Relaxed structures: Pmc21 InGaN2(010) [wurtzite (10-10)] on Cmcm InPO4(011)

3 cells of InGaN2(010) on 1 of InPO4(011), with [001] along [100]; the film is strained by +4.2% and −2.2% in the plane and −0.9% along its normal. The learned potential PET-MAD placed the film on the substrate, for up to three pairs of terminations. DFT then relaxed up to 6 Å on each side of the interface, with the rest of the substrate held and the rest of the film rigid, and the same atoms of each slab alone.

The interface (24 Ga, 38 In, 48 N, 56 O and 14 P atoms), relaxed in r2SCAN+rVV10:
180
Lattice="5.3292 0 0 0 10.4464 0 0 0 53.76" pbc="T T F"
O 5.328 4.18 6.631
O 1.257 1.244 6.791
O 4.07 1.232 6.787
O 0.009 9.505 6.852
P 0.001 0.572 7.338
In 2.669 2.312 7.848
In 0.004 7.877 8.016
P 0.001 4.443 8.075
O 5.325 5.956 8.504
O 1.295 3.84 8.798
O 4.036 3.837 8.8
O 5.327 0.655 8.87
O 1.402 8.657 9.41
O 3.932 8.653 9.411
O 2.662 6.526 9.465
O 2.663 1.143 9.573
P 2.665 7.945 9.991
In 2.667 4.654 10.368
In 0.001 9.955 10.549
P 2.664 1.433 11.049
O 2.662 2.891 11.45
O 2.664 8.177 11.478
O 1.401 0.749 11.67
O 3.929 0.75 11.668
O 1.279 5.571 11.915
O 4.051 5.573 11.914
O 5.327 3.448 12.06
O 0 8.592 12.13
P 0 4.889 12.528
In 0 1.637 13.075
In 2.665 6.86 13.075
P 0 8.831 13.622
O 0 5.129 14.02
O 0 10.268 14.092
O 1.273 8.14 14.212
O 4.056 8.14 14.212
O 1.392 2.559 14.517
O 3.937 2.559 14.517
O 2.665 0.432 14.637
O 2.665 5.571 14.709
P 2.665 1.868 15.107
In 0 3.839 15.654
In 2.665 9.063 15.654
P 2.665 5.811 16.201
O 2.665 2.108 16.6
O 2.665 7.247 16.672
O 1.392 5.119 16.791
O 3.937 5.119 16.791
O 1.273 9.985 17.097
O 4.056 9.985 17.097
O 0 7.858 17.216
O 0 2.55 17.288
P 0 9.294 17.687
In 2.665 0.819 18.234
In 0 6.042 18.234
P 0 2.79 18.781
O 0.02 4.219 19.247
O 0.028 9.583 19.158
O 1.283 2.068 19.368
O 4.058 2.082 19.402
O 1.372 6.833 19.611
O 3.859 6.972 19.673
O 2.746 4.722 19.785
O 2.686 10.03 20.051
P 2.603 6.18 20.218
In 4.448 8.755 20.772
In 2.66 3.015 20.901
P 2.055 10.347 21.447
O 0.568 10.281 21.577
O 2.639 6.319 21.732
O 2.646 1.218 22.027
O 0.889 3.431 22.007
O 0.138 7.608 22.084
O 2.842 9.296 22.349
O 3.838 3.784 22.752
P 5.304 3.433 23.203
In 2.628 5.505 23.606
P 0.141 7.658 23.584
O 5.306 2.097 23.996
O 0.501 4.572 24.148
O 4.348 6.778 24.149
In 3.191 10.381 24.142
O 1.478 7.212 24.16
O 5.243 9.119 24.178
N 2.986 1.62 25.625
N 2.988 5.215 25.722
Ga 4.89 5.356 25.774
Ga 4.869 1.893 25.877
N 3.002 9.001 25.888
Ga 4.885 8.851 26.09
In 2.279 7.092 26.544
In 2.243 3.475 26.61
N 0.086 3.575 26.7
N 0.119 7.062 26.723
N 0.115 0.182 26.758
In 2.232 0.16 26.998
N 2.739 3.555 28.795
In 4.911 3.591 28.791
In 4.914 7.04 28.809
N 2.744 7.061 28.79
In 4.912 0.123 28.882
N 2.768 0.112 29.03
Ga 2.245 5.325 29.694
Ga 2.239 8.757 29.744
N 0.305 1.872 29.836
Ga 2.233 1.884 29.765
N 0.309 5.313 29.825
N 0.303 8.793 29.816
N 2.966 1.841 31.535
N 2.966 5.323 31.535
N 2.966 8.805 31.535
Ga 4.901 1.84 31.612
Ga 4.901 5.322 31.612
Ga 4.901 8.804 31.612
N 0.085 0.103 32.48
N 0.085 3.585 32.48
N 0.085 7.067 32.48
In 2.253 0.101 32.558
In 2.253 3.583 32.558
In 2.253 7.065 32.558
In 4.917 0.098 34.59
In 4.917 3.58 34.59
In 4.917 7.063 34.59
N 2.75 0.102 34.667
N 2.75 3.585 34.667
N 2.75 7.067 34.667
Ga 2.236 1.84 35.536
Ga 2.236 5.323 35.536
Ga 2.236 8.805 35.536
N 0.301 1.839 35.611
N 0.301 5.321 35.611
N 0.301 8.803 35.611
N 2.966 1.841 37.329
N 2.966 5.323 37.329
N 2.966 8.805 37.329
Ga 4.901 1.84 37.406
Ga 4.901 5.322 37.406
Ga 4.901 8.804 37.406
N 0.085 0.103 38.274
N 0.085 3.585 38.274
N 0.085 7.067 38.274
In 2.253 0.101 38.352
In 2.253 3.583 38.352
In 2.253 7.065 38.352
In 4.917 0.098 40.385
In 4.917 3.58 40.385
In 4.917 7.063 40.385
N 2.75 0.102 40.462
N 2.75 3.585 40.462
N 2.75 7.067 40.462
Ga 2.236 1.84 41.33
Ga 2.236 5.323 41.33
Ga 2.236 8.805 41.33
N 0.301 1.839 41.406
N 0.301 5.321 41.406
N 0.301 8.803 41.406
N 2.974 1.839 43.125
N 2.974 5.321 43.125
N 2.974 8.803 43.125
Ga 4.913 1.839 43.212
Ga 4.913 5.321 43.212
Ga 4.913 8.803 43.212
N 0.077 0.098 44.068
In 2.236 0.098 44.095
N 0.077 3.58 44.068
In 2.236 3.58 44.095
N 0.077 7.062 44.068
In 2.236 7.062 44.095
In 4.948 0.096 46.248
In 4.948 3.579 46.248
In 4.948 7.061 46.248
N 2.801 0.097 46.263
N 2.801 3.58 46.263
N 2.801 7.062 46.263
Ga 2.096 1.838 46.809
Ga 2.096 5.32 46.809
Ga 2.096 8.802 46.809
N 0.319 1.838 47.139
N 0.319 5.32 47.139
N 0.319 8.802 47.139

The strained slab of Pmc21 InGaN2(010) [wurtzite (10-10)] alone (24 Ga, 24 In and 48 N atoms), relaxed in r2SCAN+rVV10:
96
Lattice="5.3292 0 0 0 10.4464 0 0 0 34.56" pbc="T T F"
N 2.975 1.857 6.607
N 2.974 5.34 6.607
N 2.975 8.822 6.607
Ga 4.749 1.858 6.947
Ga 4.749 5.34 6.947
Ga 4.749 8.822 6.947
N 0.127 0.117 7.498
In 2.272 0.116 7.494
N 0.127 3.599 7.498
In 2.272 3.599 7.494
N 0.127 7.081 7.498
In 2.272 7.081 7.494
N 2.745 0.117 9.686
In 4.9 0.117 9.658
N 2.745 3.599 9.686
In 4.9 3.599 9.658
N 2.745 7.081 9.686
In 4.9 7.081 9.658
Ga 2.249 1.858 10.537
Ga 2.249 5.34 10.537
Ga 2.249 8.823 10.537
N 0.308 1.858 10.629
N 0.308 5.34 10.629
N 0.308 8.822 10.629
N 2.965 1.858 12.345
N 2.965 5.34 12.345
N 2.965 8.822 12.345
Ga 4.899 1.858 12.421
Ga 4.899 5.34 12.421
Ga 4.899 8.822 12.421
N 0.083 0.12 13.29
N 0.083 3.603 13.29
N 0.083 7.085 13.29
In 2.252 0.118 13.367
In 2.252 3.6 13.367
In 2.252 7.082 13.367
In 4.916 0.116 15.4
In 4.916 3.598 15.4
In 4.916 7.08 15.4
N 2.748 0.12 15.477
N 2.748 3.602 15.477
N 2.748 7.084 15.477
Ga 2.234 1.858 16.346
Ga 2.234 5.34 16.346
Ga 2.234 8.822 16.346
N 0.3 1.856 16.421
N 0.3 5.339 16.421
N 0.3 8.821 16.421
N 2.965 1.858 18.139
N 2.965 5.34 18.139
N 2.965 8.822 18.139
Ga 4.899 1.858 18.216
Ga 4.899 5.34 18.216
Ga 4.899 8.822 18.216
N 0.083 0.12 19.084
N 0.083 3.603 19.084
N 0.083 7.085 19.084
In 2.252 0.118 19.162
In 2.252 3.6 19.162
In 2.252 7.082 19.162
In 4.916 0.116 21.195
In 4.916 3.598 21.195
In 4.916 7.08 21.195
N 2.748 0.12 21.272
N 2.748 3.602 21.272
N 2.748 7.084 21.272
Ga 2.234 1.858 22.14
Ga 2.234 5.34 22.14
Ga 2.234 8.822 22.14
N 0.3 1.856 22.216
N 0.3 5.339 22.216
N 0.3 8.821 22.216
N 2.972 1.856 23.935
N 2.972 5.338 23.935
N 2.972 8.821 23.935
Ga 4.912 1.857 24.022
Ga 4.912 5.339 24.022
Ga 4.912 8.821 24.022
N 0.076 0.116 24.878
In 2.234 0.115 24.905
N 0.076 3.598 24.878
In 2.234 3.597 24.905
N 0.076 7.08 24.878
In 2.234 7.079 24.905
N 2.8 0.115 27.073
In 4.946 0.114 27.057
N 2.8 3.597 27.073
In 4.946 3.596 27.057
N 2.8 7.079 27.073
In 4.946 7.078 27.057
Ga 2.095 1.855 27.619
Ga 2.095 5.337 27.619
Ga 2.095 8.819 27.619
N 0.318 1.855 27.949
N 0.318 5.337 27.949
N 0.318 8.819 27.949

The interface (24 Ga, 38 In, 48 N, 56 O and 14 P atoms), relaxed in r2SCAN+rVV10:
180
Lattice="5.3292 0 0 0 10.4464 0 0 0 53.76" pbc="T T F"
O 5.328 4.18 6.649
O 1.257 1.244 6.809
O 4.07 1.232 6.805
O 0.009 9.505 6.87
P 0.001 0.572 7.356
In 2.669 2.312 7.866
In 0.004 7.877 8.034
P 0.001 4.443 8.093
O 5.325 5.956 8.522
O 1.295 3.84 8.816
O 4.036 3.837 8.818
O 5.327 0.655 8.888
O 1.402 8.657 9.428
O 3.932 8.653 9.429
O 2.662 6.526 9.483
O 2.663 1.143 9.591
P 2.665 7.945 10.009
In 2.667 4.654 10.386
In 0.001 9.955 10.567
P 2.664 1.433 11.066
O 2.662 2.891 11.468
O 2.664 8.177 11.496
O 1.401 0.749 11.688
O 3.929 0.75 11.686
O 1.279 5.571 11.933
O 4.051 5.573 11.932
O 5.327 3.448 12.078
O 0 8.592 12.148
P 0 4.889 12.546
In 0 1.637 13.093
In 2.665 6.86 13.093
P 0 8.831 13.64
O 0 5.129 14.038
O 0 10.268 14.11
O 1.273 8.14 14.23
O 4.056 8.14 14.23
O 1.392 2.559 14.535
O 3.937 2.559 14.535
O 2.665 0.432 14.655
O 2.665 5.571 14.727
P 2.665 1.868 15.126
In 0 3.839 15.672
In 2.665 9.063 15.672
P 2.665 5.811 16.219
O 2.665 2.108 16.618
O 2.665 7.247 16.69
O 1.392 5.119 16.809
O 3.937 5.119 16.809
O 1.273 9.985 17.115
O 4.056 9.985 17.115
O 0 7.858 17.234
O 0 2.55 17.306
P 0 9.294 17.705
In 2.665 0.819 18.252
In 0 6.042 18.252
P 0 2.79 18.799
O 5.319 9.564 19.195
O 0.007 4.224 19.277
O 1.272 2.086 19.394
O 4.054 2.09 19.392
O 1.423 6.91 19.712
O 3.934 6.913 19.697
O 2.671 4.76 19.768
O 2.632 9.969 19.89
P 2.682 6.18 20.322
In 0.011 8.236 20.746
In 2.647 3.006 20.852
P 2.66 10.191 21.386
O 2.718 6.277 21.818
O 2.674 1.177 21.88
O 3.94 9.48 21.945
O 1.398 9.48 21.998
O 0.054 6.844 22.217
O 0.024 1.707 22.297
O 1.274 3.845 22.429
O 4.026 3.804 22.373
P 5.313 3.1 22.901
In 5.306 10.367 23.392
In 2.691 5.03 23.674
P 0.175 6.943 23.703
O 4.519 5.936 24.347
O 1.547 6.648 24.274
O 5.113 8.355 24.259
O 5.273 3.109 24.428
N 2.676 4.544 25.948
In 4.858 1.145 26.043
In 4.843 4.544 26.114
N 2.739 1.092 26.23
N 2.719 8.091 26.449
In 4.812 8.078 26.378
Ga 2.177 2.858 26.905
Ga 2.173 6.28 26.923
Ga 2.189 9.844 27.034
N 0.259 2.828 27.146
N 0.258 6.263 27.146
N 0.261 9.88 27.165
N 2.906 2.859 28.757
N 2.909 6.277 28.785
Ga 4.836 2.833 28.899
Ga 4.841 6.279 28.921
N 2.906 9.827 28.878
Ga 4.837 9.85 28.944
N 0.028 1.12 29.789
In 2.192 1.146 29.826
N 0.026 4.56 29.782
In 2.188 4.565 29.824
In 2.201 8.032 29.802
N 0.024 8.059 29.752
N 2.68 1.095 31.944
In 4.847 1.091 31.867
N 2.68 4.577 31.944
In 4.847 4.573 31.867
N 2.68 8.06 31.944
In 4.847 8.056 31.867
Ga 2.166 2.833 32.813
Ga 2.166 6.316 32.813
Ga 2.166 9.798 32.813
N 0.231 2.832 32.888
N 0.231 6.314 32.888
N 0.231 9.796 32.888
N 2.896 2.834 34.606
N 2.896 6.316 34.606
N 2.896 9.798 34.606
Ga 4.831 2.833 34.683
Ga 4.831 6.315 34.683
Ga 4.831 9.797 34.683
N 0.015 1.096 35.551
In 2.183 1.093 35.629
N 0.015 4.578 35.551
In 2.183 4.576 35.629
N 0.015 8.06 35.551
In 2.183 8.058 35.629
N 2.68 1.095 37.739
In 4.847 1.091 37.662
N 2.68 4.577 37.739
In 4.847 4.573 37.662
N 2.68 8.06 37.739
In 4.847 8.056 37.662
Ga 2.166 2.833 38.607
Ga 2.166 6.316 38.607
Ga 2.166 9.798 38.607
N 0.231 2.832 38.683
N 0.231 6.314 38.683
N 0.231 9.796 38.683
N 2.896 2.834 40.401
N 2.896 6.316 40.401
N 2.896 9.798 40.401
Ga 4.831 2.833 40.478
Ga 4.831 6.315 40.478
Ga 4.831 9.797 40.478
N 0.015 1.096 41.346
N 0.015 4.578 41.346
N 0.015 8.06 41.346
In 2.183 1.093 41.424
In 2.183 4.576 41.424
In 2.183 8.058 41.424
N 2.693 1.093 43.53
In 4.863 1.091 43.464
N 2.693 4.575 43.53
In 4.863 4.573 43.464
N 2.693 8.057 43.53
In 4.863 8.056 43.464
Ga 2.158 2.834 44.339
Ga 2.158 6.316 44.339
Ga 2.158 9.798 44.339
N 0.234 2.833 44.473
N 0.234 6.315 44.473
N 0.234 9.797 44.473
N 2.909 2.832 46.173
N 2.909 6.314 46.173
N 2.909 9.796 46.173
Ga 4.843 2.833 46.337
Ga 4.843 6.315 46.337
Ga 4.843 9.797 46.337
In 2.025 1.091 46.96
In 2.025 4.573 46.96
In 2.025 8.055 46.96
N 5.309 1.092 47.127
N 5.309 4.574 47.127
N 5.309 8.056 47.127

The strained slab of Pmc21 InGaN2(010) [wurtzite (10-10)] alone (24 Ga, 24 In and 48 N atoms), relaxed in r2SCAN+rVV10:
96
Lattice="5.3292 0 0 0 10.4464 0 0 0 34.56" pbc="T T F"
N 2.639 1.076 6.818
N 2.639 4.558 6.818
N 2.639 8.04 6.818
In 4.694 1.076 6.936
In 4.694 4.558 6.936
In 4.694 8.04 6.936
Ga 2.17 2.817 7.587
Ga 2.17 6.299 7.587
Ga 2.17 9.781 7.587
N 0.235 2.817 7.746
N 0.235 6.299 7.746
N 0.235 9.781 7.746
N 2.884 2.817 9.455
N 2.884 6.299 9.455
N 2.884 9.782 9.455
Ga 4.808 2.817 9.572
Ga 4.808 6.299 9.572
Ga 4.808 9.781 9.572
N 0.015 1.076 10.393
N 0.015 4.558 10.393
N 0.015 8.04 10.393
In 2.187 1.076 10.456
In 2.187 4.558 10.456
In 2.187 8.04 10.456
In 4.837 1.075 12.501
In 4.837 4.558 12.501
In 4.837 8.04 12.501
N 2.669 1.079 12.579
N 2.669 4.562 12.579
N 2.669 8.044 12.579
Ga 2.156 2.817 13.447
Ga 2.156 6.3 13.447
Ga 2.156 9.782 13.447
N 0.221 2.816 13.523
N 0.221 6.298 13.523
N 0.221 9.78 13.523
N 2.886 2.818 15.241
N 2.886 6.3 15.241
N 2.886 9.782 15.241
Ga 4.821 2.817 15.318
Ga 4.821 6.299 15.318
Ga 4.821 9.781 15.318
N 0.005 1.08 16.186
N 0.005 4.562 16.186
N 0.005 8.044 16.186
In 2.173 1.078 16.264
In 2.173 4.56 16.264
In 2.173 8.042 16.264
In 4.837 1.075 18.296
In 4.837 4.558 18.296
In 4.837 8.04 18.296
N 2.669 1.079 18.373
N 2.669 4.562 18.373
N 2.669 8.044 18.373
Ga 2.156 2.817 19.242
Ga 2.156 6.3 19.242
Ga 2.156 9.782 19.242
N 0.221 2.816 19.317
N 0.221 6.298 19.317
N 0.221 9.78 19.317
N 2.886 2.818 21.035
N 2.886 6.3 21.035
N 2.886 9.782 21.035
Ga 4.821 2.817 21.112
Ga 4.821 6.299 21.112
Ga 4.821 9.781 21.112
N 0.005 1.08 21.98
N 0.005 4.562 21.98
N 0.005 8.044 21.98
In 2.173 1.078 22.058
In 2.173 4.56 22.058
In 2.173 8.042 22.058
In 4.853 1.075 24.099
In 4.853 4.558 24.099
In 4.853 8.04 24.099
N 2.682 1.077 24.165
N 2.682 4.559 24.165
N 2.682 8.041 24.165
Ga 2.148 2.818 24.974
Ga 2.148 6.3 24.974
Ga 2.148 9.782 24.974
N 0.224 2.817 25.107
N 0.224 6.3 25.107
N 0.224 9.782 25.107
N 2.899 2.816 26.807
N 2.899 6.298 26.807
N 2.899 9.78 26.807
Ga 4.832 2.817 26.971
Ga 4.832 6.299 26.971
Ga 4.832 9.781 26.971
In 2.014 1.075 27.595
In 2.014 4.557 27.595
In 2.014 8.039 27.595
N 5.299 1.076 27.761
N 5.299 4.559 27.761
N 5.299 8.041 27.761
